Relaxed structures from a DFT study of these cases:
- an O vacancy with added 2 F near the interface of orthorhombic Hf0.5Zr0.5O2(100) on amorphous SiO2
- an O vacancy near the interface of orthorhombic Hf0.5Zr0.5O2(100) on amorphous SiO2

They can include metastable forms and reference structures, such as a clean host or a free molecule. Learned potentials proposed many of the starting structures, and made any amorphous part.

A periodic cell (F2Hf25O173Si37Zr25, charge -2), relaxed in r2SCAN:
262
Lattice="11.3069 0 0 0.0483 11.343 0 0 0 25.8547" pbc="T T T"
O 9.686 7.986 0.013
O 11.19 10.26 0.029
O 6.73 1.052 0.146
O 2.874 6.004 0.164
O 4.941 7.634 0.225
O 7.262 8.832 0.248
O 9.308 1.866 0.261
O 0.35 6.783 0.306
O 4.877 4.114 0.39
O 2.446 10.927 0.373
Zr 2.412 1.85 0.961
Zr 9.109 4.119 0.953
Hf 1.09 4.976 0.975
Hf 3.557 9.325 1.113
Zr 11.298 8.602 1.205
Zr 4.644 5.831 1.314
Zr 6.842 10.687 1.29
Hf 10.463 0.613 1.448
Hf 5.902 2.773 1.362
Hf 8.229 7.39 1.414
O 8.806 10.741 1.728
O 4.248 1.584 1.758
O 10.921 3.664 1.808
O 6.599 6.188 1.849
O 1.866 8.431 1.877
O 7.689 3.311 2.423
O 2.028 3.416 2.423
O 5.316 10.074 2.402
O 0.947 1.088 2.458
O 8.909 5.6 2.567
O 9.915 7.921 2.567
O 6.478 1.019 2.729
O 3.2 5.583 2.672
O 4.162 7.907 2.66
O 11.04 10.237 2.678
O 0.692 6.108 2.92
O 7.482 8.684 2.949
O 5.281 4.026 2.988
O 3.009 10.697 2.997
O 9.784 1.617 3.104
Zr 4.597 0.506 3.629
Zr 0.261 2.853 3.632
Zr 2.429 7.325 3.649
Zr 7.065 5.113 3.661
Zr 9.274 9.695 3.741
Hf 7.942 1.812 4.03
Hf 3.426 4.078 4.037
Hf 10.307 6.297 4.032
Hf 5.655 8.579 3.976
Hf 1.259 10.879 3.991
O 3.473 1.988 4.421
O 10.329 4.235 4.509
O 5.82 6.528 4.463
O 1.237 8.795 4.488
O 8.077 11.103 4.501
O 0.504 1.283 5.037
O 5.066 10.331 5.02
O 7.29 3.556 5.068
O 2.744 5.812 5.141
O 9.571 8.091 5.063
O 1.673 3.559 5.229
O 8.475 5.833 5.216
O 6.17 1.302 5.305
O 3.931 8.079 5.251
O 10.719 10.39 5.262
O 4.683 4.245 5.709
O 0.196 6.515 5.709
O 6.969 8.796 5.662
O 2.494 11.081 5.684
O 9.165 2.003 5.758
Zr 2.306 1.798 6.297
Zr 9.102 4.08 6.318
Zr 4.566 6.342 6.306
Zr 0.07 8.631 6.291
Zr 6.842 10.892 6.29
Hf 10.369 0.628 6.632
Hf 8.109 7.406 6.611
Hf 3.644 9.667 6.621
Hf 5.857 2.876 6.67
Hf 1.358 5.126 6.687
O 4.156 1.735 7.14
O 6.432 6.209 7.114
O 1.926 8.559 7.142
O 8.698 10.804 7.129
O 10.948 3.967 7.18
O 0.837 1.113 7.621
O 5.403 10.212 7.635
O 7.623 3.427 7.744
O 3.145 5.641 7.729
O 9.887 7.93 7.658
O 11.052 10.2 7.828
O 6.545 1.148 7.941
O 1.989 3.388 7.936
O 8.777 5.673 7.859
O 4.286 7.968 7.875
O 0.735 6.278 8.344
O 7.488 8.556 8.323
O 3.07 10.845 8.316
O 9.764 1.737 8.433
O 5.218 3.941 8.431
Zr 9.191 9.729 8.848
Zr 4.748 0.649 8.949
Zr 6.917 5.214 8.945
Zr 2.508 7.422 8.91
Zr 0.187 2.864 8.983
Hf 10.201 6.374 9.202
Hf 1.26 10.813 9.152
Hf 5.687 8.699 9.303
Hf 7.912 1.948 9.354
Hf 3.403 4.028 9.373
O 5.655 6.609 9.729
O 1.22 8.768 9.715
O 10.287 4.339 9.847
O 3.481 1.958 9.899
O 8.225 11.271 9.902
O 0.636 1.172 10.164
O 5.225 10.47 10.208
O 2.669 5.829 10.317
O 9.571 8.148 10.261
O 10.671 10.389 10.329
O 7.24 3.705 10.462
O 8.39 5.986 10.452
O 6.179 1.457 10.604
O 1.591 3.522 10.645
O 3.849 8.259 10.681
O 7.017 8.938 10.949
O 0.037 6.582 11.028
O 2.412 10.812 11.008
O 4.597 4.306 11.089
O 9.141 2.183 11.15
Zr 11.299 8.687 11.366
Zr 8.984 4.268 11.546
Zr 4.411 6.431 11.49
Hf 10.082 0.453 11.649
Zr 2.271 1.461 11.566
Zr 6.843 10.985 11.59
Hf 1.216 5.237 11.846
Hf 8.211 7.571 11.873
Hf 5.826 3.04 12.14
O 6.352 6.426 12.214
F 1.749 8.278 12.411
O 10.861 3.974 12.52
Hf 3.382 9.615 12.518
O 8.598 10.956 12.494
O 0.289 1.492 12.637
O 4.19 1.649 12.552
O 2.906 5.928 12.924
O 9.877 8.213 12.92
O 11.08 10.317 12.92
O 8.769 5.856 13.048
O 5.113 10.581 13.019
O 6.506 1.268 13.197
O 4.6 7.839 13.247
F 2.494 0.205 13.259
O 1.959 3.281 13.254
O 7.42 3.866 13.265
Si 0.334 2.888 13.404
Si 6.086 7.306 13.614
O 7.265 8.361 13.562
Si 5.048 0.744 13.665
O 4.661 3.723 13.766
O 0.674 5.846 13.785
Si 10.352 9.332 14.007
Si 7.778 5.199 14.174
Si 3.208 3.571 14.392
Si 2.118 6.08 14.416
O 2.841 9.534 14.424
O 6.49 6.111 14.681
O 11.137 2.726 14.886
O 0.272 8.771 14.891
O 9.205 9.671 15.116
O 2.73 4.841 15.25
O 4.872 0.802 15.294
O 2.916 2.343 15.43
Si 1.815 8.814 15.385
O 8.661 5.005 15.527
O 2.299 7.276 15.47
O 0.395 0.299 16.004
Si 11.135 1.797 16.193
Si 4.167 1.869 16.32
O 9.49 7.394 16.456
O 9.57 1.627 16.575
O 5.079 3.205 16.568
Si 9.169 8.986 16.597
Si 9.406 5.8 16.727
O 1.691 9.507 16.869
O 10.815 5.046 17.038
Si 0.476 10.522 17.2
O 0.602 2.667 17.32
O 7.532 3.075 17.34
O 7.727 9.169 17.385
O 10.357 9.746 17.424
O 3.748 1.384 17.827
Si 8.758 2.183 17.847
Si 6.077 3.59 17.772
Si 11.12 3.847 18.101
O 8.674 5.598 18.147
O 6.131 5.162 18.184
O 0.678 0.068 18.537
O 8.183 0.921 18.658
O 9.781 3.116 18.701
Si 7.049 8.93 18.865
Si 7.368 5.831 19.029
O 5.611 2.728 19.06
O 5.438 9.056 19.174
Si 4.282 1.843 19.313
O 0.691 4.371 19.324
O 7.318 7.407 19.29
O 1.313 6.927 19.699
O 7.753 9.975 19.876
Si 8.433 0.062 19.995
O 0.59 9.4 20.049
Si 0.279 10.968 20.025
O 4.701 0.525 20.124
O 3.32 2.674 20.345
O 10.03 11.182 20.264
Si 1.185 5.459 20.375
O 7.5 5.101 20.458
O 3.096 8.757 20.461
Si 1.56 8.261 20.59
Si 4.705 8.807 20.624
O 2.649 5.101 20.921
O 0.983 0.469 21.152
O 7.891 0.918 21.225
O 5.098 4.378 21.183
Si 3.589 3.904 21.412
O 5.212 7.454 21.358
Si 4.684 0.175 21.713
Si 6.588 4.64 21.71
O 0.198 5.545 21.658
O 5.11 9.957 21.698
O 1.044 7.972 22.1
O 7.222 3.279 22.278
O 3.25 0.399 22.352
Si 7.208 1.683 22.438
Si 1.688 0.667 22.58
O 5.704 1.105 22.55
Si 0.455 6.638 22.841
O 6.494 5.78 22.853
Si 5.461 7.033 22.912
O 3.399 3.653 23.005
O 1.403 2.154 23.143
O 4.08 6.681 23.647
O 10.399 6.774 23.684
O 1.222 10.932 23.678
O 8.075 1.391 23.772
O 1.628 6.224 23.848
O 6.162 8.235 23.755
Si 2.523 2.86 24.136
Si 2.829 6.957 24.687
O 3.313 1.727 24.948
O 2.663 8.488 25.16
Si 7.923 1.894 25.285
Si 10.192 6.444 25.283
Si 5.87 8.675 25.273
Si 1.137 11.1 25.274
O 1.882 3.598 25.475
O 10.689 4.8 25.525
O 7.435 3.398 25.629
O 5.197 10.1 25.642
O 0.589 1.229 25.779
O 8.638 5.898 25.804

A periodic cell (F2Hf25O173Si37Zr25), relaxed in r2SCAN:
262
Lattice="11.3069 0 0 0.0483 11.343 0 0 0 25.8547" pbc="T T T"
O 9.68 7.987 0.007
O 11.188 10.268 0.032
O 6.728 1.06 0.157
O 2.87 6.006 0.163
O 4.937 7.648 0.231
O 9.302 1.874 0.282
O 0.336 6.774 0.32
O 7.256 8.834 0.255
O 4.868 4.106 0.404
O 2.444 10.921 0.379
Zr 2.421 1.84 0.949
Zr 9.108 4.116 0.946
Hf 1.088 4.966 0.941
Hf 3.55 9.301 1.074
Zr 11.291 8.603 1.19
Zr 4.641 5.834 1.294
Zr 6.831 10.689 1.277
Hf 10.464 0.606 1.438
Hf 5.908 2.77 1.36
Hf 8.226 7.393 1.402
O 8.798 10.73 1.739
O 4.25 1.582 1.775
O 10.913 3.678 1.825
O 6.594 6.185 1.853
O 1.857 8.436 1.884
O 7.688 3.312 2.429
O 2.024 3.409 2.434
O 5.32 10.078 2.411
O 0.938 1.085 2.466
O 8.894 5.602 2.584
O 9.911 7.921 2.561
O 6.483 1.018 2.741
O 3.208 5.58 2.666
O 4.158 7.912 2.666
O 11.038 10.23 2.689
O 0.699 6.114 2.937
O 5.286 4.017 3.006
O 7.482 8.665 2.968
O 3.009 10.71 3.03
O 9.786 1.611 3.113
Zr 4.597 0.504 3.623
Zr 0.262 2.847 3.619
Zr 2.419 7.32 3.625
Zr 7.057 5.107 3.654
Zr 9.268 9.693 3.728
Hf 7.947 1.808 4.022
Hf 3.424 4.072 4.02
Hf 10.304 6.294 4.016
Hf 5.649 8.582 3.969
Hf 1.256 10.879 3.99
O 3.48 1.978 4.449
O 10.328 4.23 4.519
O 5.819 6.521 4.467
O 1.242 8.788 4.506
O 8.08 11.094 4.52
O 0.503 1.279 5.047
O 5.06 10.331 5.037
O 7.293 3.549 5.065
O 2.744 5.805 5.125
O 9.568 8.086 5.06
O 1.673 3.55 5.234
O 8.468 5.821 5.225
O 6.168 1.293 5.322
O 3.942 8.07 5.276
O 10.71 10.381 5.277
O 4.676 4.244 5.717
O 0.176 6.513 5.723
O 6.962 8.804 5.678
O 2.469 11.071 5.725
O 9.162 2.003 5.77
Zr 2.31 1.798 6.297
Zr 9.109 4.074 6.309
Zr 4.564 6.332 6.294
Zr 0.074 8.625 6.279
Zr 6.838 10.893 6.291
Hf 10.378 0.633 6.625
Hf 8.118 7.415 6.591
Hf 3.649 9.669 6.625
Hf 5.852 2.87 6.668
Hf 1.355 5.123 6.666
O 6.421 6.23 7.115
O 1.92 8.543 7.149
O 4.14 1.725 7.173
O 10.939 3.967 7.19
O 8.686 10.823 7.156
O 0.837 1.124 7.631
O 7.621 3.429 7.731
O 3.129 5.656 7.697
O 9.884 7.949 7.654
O 5.41 10.214 7.664
O 11.058 10.21 7.833
O 1.976 3.394 7.938
O 8.769 5.683 7.855
O 4.266 7.972 7.895
O 6.524 1.155 7.966
O 7.51 8.554 8.335
O 5.226 3.95 8.427
O 0.739 6.268 8.352
O 3.074 10.797 8.372
O 9.771 1.732 8.453
Zr 6.927 5.215 8.929
Zr 2.497 7.413 8.896
Zr 9.205 9.748 8.853
Zr 4.739 0.644 8.995
Zr 0.187 2.87 9.001
Hf 10.2 6.395 9.192
Hf 1.249 10.845 9.159
Hf 7.909 1.95 9.35
Hf 5.702 8.697 9.296
Hf 3.405 3.993 9.37
O 5.677 6.602 9.707
O 1.24 8.789 9.713
O 3.479 1.956 9.914
O 10.295 4.357 9.851
O 8.253 11.273 9.932
O 0.644 1.184 10.172
O 2.716 5.814 10.274
O 9.603 8.166 10.253
O 5.16 10.437 10.271
O 10.695 10.39 10.329
O 7.263 3.714 10.424
O 8.402 5.992 10.429
O 6.189 1.441 10.61
O 1.579 3.54 10.647
O 3.861 8.183 10.615
O 7.017 8.944 10.947
O 0.044 6.6 11.008
O 4.62 4.287 11.079
O 2.386 10.816 11.138
O 9.109 2.205 11.152
Zr 11.326 8.713 11.384
Zr 8.982 4.286 11.542
Zr 4.456 6.366 11.479
Hf 10.038 0.461 11.641
Zr 6.831 10.99 11.635
Zr 2.211 1.494 11.665
Hf 1.218 5.262 11.851
Hf 8.224 7.577 11.869
Hf 5.807 3.008 12.174
O 6.381 6.411 12.188
F 1.807 8.22 12.294
Hf 3.509 9.522 12.32
O 4.189 1.595 12.507
O 10.838 4.062 12.541
O 8.577 10.967 12.526
O 0.152 1.59 12.594
O 2.953 5.898 12.869
O 9.891 8.215 12.896
O 11.065 10.318 12.89
O 8.765 5.848 13.029
O 5.112 10.568 13.034
O 6.473 1.259 13.229
O 7.427 3.856 13.246
O 4.626 7.798 13.2
O 1.901 3.347 13.275
Si 0.273 2.941 13.432
F 2.251 0.674 13.468
O 7.276 8.347 13.548
Si 6.11 7.278 13.604
Si 5.002 0.731 13.688
O 4.614 3.684 13.744
O 0.732 5.945 13.755
Si 10.362 9.332 14.006
O 2.769 9.691 14.13
Si 7.795 5.179 14.177
Si 3.167 3.604 14.42
Si 2.191 6.156 14.365
O 6.492 6.081 14.66
O 0.32 8.756 14.814
O 11.077 2.762 14.906
O 9.236 9.657 15.123
O 2.762 4.927 15.234
Si 1.884 8.925 15.211
O 4.792 0.822 15.298
O 2.482 7.425 15.291
O 2.869 2.422 15.488
O 8.689 5.004 15.511
O 0.365 0.326 15.975
Si 11.086 1.806 16.204
Si 4.128 1.908 16.344
O 9.533 7.383 16.43
O 9.527 1.619 16.594
O 5.064 3.231 16.562
Si 9.237 8.975 16.616
Si 9.422 5.797 16.731
O 1.815 9.606 16.692
O 10.818 5.035 17.053
Si 0.567 10.534 17.144
O 0.566 2.648 17.339
O 7.511 3.12 17.32
O 7.812 9.169 17.423
O 10.479 9.705 17.387
O 3.731 1.407 17.842
Si 6.058 3.628 17.771
Si 8.709 2.204 17.853
Si 11.098 3.835 18.125
O 8.659 5.617 18.131
O 6.117 5.199 18.183
O 0.836 0.009 18.507
O 8.081 0.969 18.668
O 9.744 3.124 18.709
Si 7.094 8.94 18.893
Si 7.365 5.846 19.034
O 5.592 2.765 19.057
O 5.474 9.065 19.171
Si 4.28 1.86 19.324
O 0.681 4.35 19.341
O 7.348 7.418 19.329
O 1.299 6.918 19.694
O 7.787 9.996 19.901
Si 8.451 0.095 19.97
Si 0.322 10.963 19.973
O 4.721 0.54 20.12
O 0.559 9.386 20.075
O 10.074 11.264 20.073
O 3.314 2.673 20.364
O 7.497 5.087 20.448
Si 1.177 5.452 20.376
O 3.094 8.755 20.415
Si 1.56 8.254 20.579
Si 4.704 8.805 20.601
O 2.642 5.106 20.931
O 0.987 0.449 21.142
O 5.095 4.378 21.2
O 7.995 0.919 21.257
O 5.196 7.451 21.348
Si 3.585 3.91 21.418
Si 4.698 0.173 21.703
Si 6.593 4.633 21.707
O 0.189 5.54 21.661
O 5.09 9.948 21.689
O 1.083 7.955 22.105
O 7.226 3.274 22.284
O 3.269 0.422 22.355
Si 7.243 1.677 22.431
O 5.749 1.073 22.537
Si 1.699 0.657 22.561
O 6.499 5.782 22.848
Si 0.458 6.634 22.833
Si 5.46 7.029 22.894
O 3.393 3.66 23.016
O 1.402 2.136 23.149
O 4.084 6.683 23.653
O 10.403 6.78 23.684
O 6.162 8.231 23.749
O 1.24 10.924 23.675
O 8.09 1.394 23.786
O 1.613 6.209 23.864
Si 2.519 2.852 24.124
Si 2.823 6.947 24.67
O 3.313 1.73 24.96
O 2.653 8.476 25.168
Si 7.924 1.898 25.286
Si 10.188 6.443 25.271
Si 5.872 8.677 25.258
Si 1.14 11.1 25.262
O 1.876 3.587 25.477
O 10.682 4.792 25.518
O 7.433 3.401 25.643
O 5.202 10.103 25.642
O 0.591 1.226 25.786
O 8.639 5.896 25.816

A periodic cell (F2Hf25O173Si37Zr25), relaxed in r2SCAN:
262
Lattice="11.3069 0 0 0.0483 11.343 0 0 0 25.8547" pbc="T T T"
O 11.171 10.285 0.027
O 6.725 1.079 0.156
O 2.865 6.009 0.175
O 4.934 7.659 0.226
O 7.259 8.845 0.245
O 9.304 1.891 0.275
O 0.332 6.78 0.312
O 2.435 10.925 0.346
O 4.882 4.126 0.39
Zr 2.419 1.851 0.939
Zr 9.11 4.125 0.938
Hf 1.086 4.973 0.934
Hf 3.551 9.318 1.055
Zr 11.298 8.616 1.175
Zr 4.651 5.847 1.293
Zr 6.835 10.701 1.259
Hf 10.462 0.627 1.431
Hf 5.912 2.788 1.353
Hf 8.238 7.409 1.392
O 8.796 10.757 1.736
O 4.254 1.603 1.754
O 10.914 3.692 1.818
O 6.601 6.215 1.85
O 1.861 8.45 1.875
O 0.942 1.107 2.445
O 7.694 3.328 2.419
O 2.032 3.432 2.429
O 5.324 10.088 2.378
O 9.921 7.939 2.55
O 8.905 5.621 2.579
O 3.229 5.603 2.674
O 4.165 7.936 2.657
O 11.039 10.247 2.676
O 6.479 1.033 2.75
O 0.714 6.131 2.928
O 5.3 4.047 2.992
O 7.5 8.696 2.953
O 3.012 10.735 2.962
O 9.79 1.635 3.106
Zr 4.584 0.514 3.599
Zr 0.271 2.875 3.614
Zr 7.074 5.127 3.648
Zr 2.434 7.339 3.615
Zr 9.275 9.722 3.719
Hf 5.675 8.598 3.944
Hf 7.951 1.832 4.022
Hf 3.445 4.101 4.025
Hf 10.322 6.319 4.008
Hf 1.266 10.907 3.957
O 3.522 2.022 4.436
O 10.35 4.264 4.515
O 5.848 6.546 4.461
O 1.278 8.825 4.5
O 8.114 11.128 4.532
O 0.518 1.303 5.013
O 5.095 10.347 4.987
O 7.311 3.581 5.061
O 2.762 5.832 5.132
O 9.597 8.117 5.051
O 1.696 3.575 5.242
O 8.489 5.857 5.223
O 3.967 8.077 5.254
O 10.731 10.41 5.273
O 6.201 1.32 5.359
O 2.54 11.13 5.614
O 4.711 4.285 5.711
O 0.202 6.553 5.712
O 6.999 8.84 5.662
O 9.189 2.055 5.754
Zr 2.336 1.82 6.275
Zr 9.121 4.118 6.305
Zr 4.606 6.357 6.288
Zr 0.097 8.662 6.266
Zr 6.859 10.922 6.309
Hf 3.682 9.698 6.549
Hf 10.383 0.678 6.604
Hf 8.165 7.466 6.585
Hf 5.871 2.896 6.696
Hf 1.387 5.17 6.667
O 6.461 6.318 7.116
O 1.934 8.618 7.15
O 4.137 1.825 7.205
O 10.966 4.03 7.18
O 8.697 10.904 7.197
O 0.838 1.187 7.577
O 5.397 10.245 7.596
O 7.645 3.47 7.727
O 3.158 5.724 7.703
O 9.924 8.01 7.66
O 11.078 10.262 7.835
O 8.812 5.739 7.857
O 4.289 8.03 7.888
O 6.481 1.2 8.038
O 2.007 3.465 7.966
O 3.042 10.918 8.146
O 0.781 6.36 8.343
O 7.574 8.63 8.324
O 9.793 1.805 8.429
O 5.27 4.089 8.396
Zr 6.961 5.29 8.923
Zr 2.527 7.51 8.89
Zr 9.263 9.818 8.894
Zr 4.587 0.648 9.027
Zr 0.192 2.943 8.957
Hf 1.293 10.888 9.115
Hf 10.248 6.491 9.201
Hf 7.912 1.977 9.347
Hf 5.78 8.741 9.259
Hf 3.466 4.183 9.35
O 5.72 6.684 9.713
O 10.38 4.458 9.845
O 1.333 8.902 9.781
O 8.312 0.002 10.028
O 3.68 2.228 10.015
O 0.76 1.249 10.088
O 5.42 10.521 10.123
O 2.752 5.944 10.289
O 9.675 8.244 10.283
O 7.325 3.776 10.402
O 8.451 6.055 10.415
O 10.748 10.466 10.369
O 1.637 3.617 10.64
O 3.94 8.358 10.63
O 3.027 11.225 10.603
O 6.25 1.538 10.691
O 0.091 6.668 11.025
O 7.107 8.993 10.974
O 9.225 2.308 11.093
O 4.715 4.441 11.067
Zr 2.267 1.628 11.447
Zr 9.063 4.335 11.499
Zr 4.476 6.512 11.506
Zr 0.079 8.793 11.49
Hf 9.941 0.497 11.674
Zr 6.767 11.041 11.695
Hf 1.24 5.308 11.866
Hf 8.249 7.591 11.869
F 1.442 10.39 12.033
Hf 5.901 3.105 12.095
O 6.419 6.443 12.187
F 1.924 8.089 12.297
Hf 3.389 9.716 12.265
O 0.281 1.505 12.546
O 10.879 4.028 12.527
O 8.333 0.096 12.671
O 3.018 5.829 12.868
O 9.941 8.112 12.934
O 3.337 0.818 13.034
O 8.789 5.813 13.029
O 10.635 10.377 13.006
O 5.975 1.321 13.143
O 5.17 10.412 13.056
O 7.434 3.827 13.247
O 1.885 3.281 13.286
O 4.641 7.776 13.255
Si 0.279 2.865 13.389
O 4.463 3.375 13.536
Si 6.137 7.286 13.62
O 7.329 8.331 13.579
Si 4.74 0.514 13.804
O 0.804 5.885 13.791
Si 10.265 9.247 14.082
Si 7.816 5.158 14.172
O 2.789 9.757 14.18
Si 3.134 3.486 14.403
Si 2.283 6.105 14.363
O 6.509 6.05 14.649
O 11.029 2.643 14.844
O 0.344 8.777 14.752
O 2.885 4.859 15.207
Si 1.905 8.909 15.199
O 9.161 9.524 15.215
O 2.51 7.404 15.266
O 4.737 0.639 15.434
O 2.845 2.324 15.498
O 8.687 4.953 15.517
O 0.34 0.244 15.966
Si 11.049 1.725 16.172
Si 4.084 1.803 16.393
O 9.555 7.299 16.506
O 9.495 1.54 16.577
O 5.046 3.121 16.56
Si 9.22 8.878 16.706
O 1.794 9.536 16.707
Si 9.411 5.712 16.763
O 10.802 4.944 17.071
Si 0.549 10.47 17.154
O 0.538 2.573 17.298
O 7.491 3.027 17.337
O 10.471 9.635 17.426
O 7.802 9.077 17.502
Si 6.034 3.538 17.775
O 3.658 1.364 17.899
Si 8.69 2.104 17.854
Si 11.082 3.736 18.13
O 6.098 5.111 18.187
O 8.635 5.522 18.152
O 0.851 11.317 18.502
O 8.077 0.855 18.663
O 9.734 3.013 18.712
Si 7.079 8.856 18.963
O 5.564 2.692 19.069
Si 7.34 5.754 19.052
O 5.463 9.006 19.208
Si 4.246 1.806 19.365
O 0.656 4.257 19.353
O 7.317 7.323 19.372
O 1.223 6.854 19.676
Si 8.438 0.021 19.996
O 7.779 9.914 19.968
Si 0.311 10.924 19.976
O 0.56 9.348 20.065
O 10.061 11.202 20.117
O 4.699 0.488 20.157
O 3.291 2.631 20.4
Si 1.142 5.388 20.368
O 3.072 8.65 20.386
O 7.485 4.992 20.463
Si 1.53 8.186 20.555
Si 4.67 8.734 20.619
O 2.626 5.081 20.897
O 0.994 0.428 21.123
O 5.072 4.355 21.192
O 7.97 0.887 21.251
Si 3.563 3.894 21.418
O 5.184 7.39 21.364
Si 4.671 0.111 21.737
Si 6.567 4.577 21.724
O 0.182 5.472 21.676
O 5.016 9.878 21.718
O 1.065 7.9 22.084
O 7.163 3.21 22.315
O 3.25 0.402 22.385
Si 7.223 1.613 22.448
Si 1.679 0.649 22.554
O 5.75 0.97 22.578
Si 0.45 6.587 22.83
O 6.489 5.73 22.862
Si 5.46 6.985 22.912
O 3.37 3.673 23.017
O 1.388 2.134 23.132
O 4.082 6.656 23.672
O 10.395 6.763 23.673
O 6.174 8.191 23.75
O 1.194 10.925 23.661
O 8.098 1.359 23.792
O 1.609 6.188 23.868
Si 2.5 2.851 24.116
Si 2.815 6.937 24.674
O 3.303 1.735 24.947
O 2.643 8.47 25.155
Si 5.875 8.677 25.246
Si 1.121 11.112 25.249
Si 7.927 1.906 25.278
Si 10.186 6.448 25.264
O 1.866 3.59 25.47
O 10.68 4.797 25.51
O 7.438 3.412 25.623
O 5.205 10.108 25.608
O 0.584 1.24 25.772
O 8.638 5.907 25.812
O 9.683 7.998 25.845
